Relaxed structures: P63/mmc Lu(0001) on P42/nmc ZrO2(101)

2 cells of Lu(0001) on 1 of ZrO2(101), with [11-20] along [010]; the film is strained by +4.3% and +2.7% in the plane and −1.7% along its normal. The learned potential PET-MAD placed the film on the substrate, for up to three pairs of terminations. DFT then relaxed up to 6 Å on each side of the interface, with the rest of the substrate held and the rest of the film rigid, and the same atoms of each slab alone.

The strained slab of P63/mmc Lu(0001) alone (Lu10), relaxed in r2SCAN+rVV10:
10
Lattice="3.5958 0 0 0 6.3232 0 0 0 24" pbc="T T F"
Lu 1.819 3.122 6.715
Lu 0.021 6.284 6.715
Lu 1.82 1.033 9.32
Lu 0.022 4.194 9.32
Lu 1.82 3.122 11.999
Lu 0.022 6.284 11.999
Lu 1.824 1.047 14.651
Lu 0.026 4.209 14.651
Lu 1.82 3.136 17.221
Lu 0.023 6.298 17.221
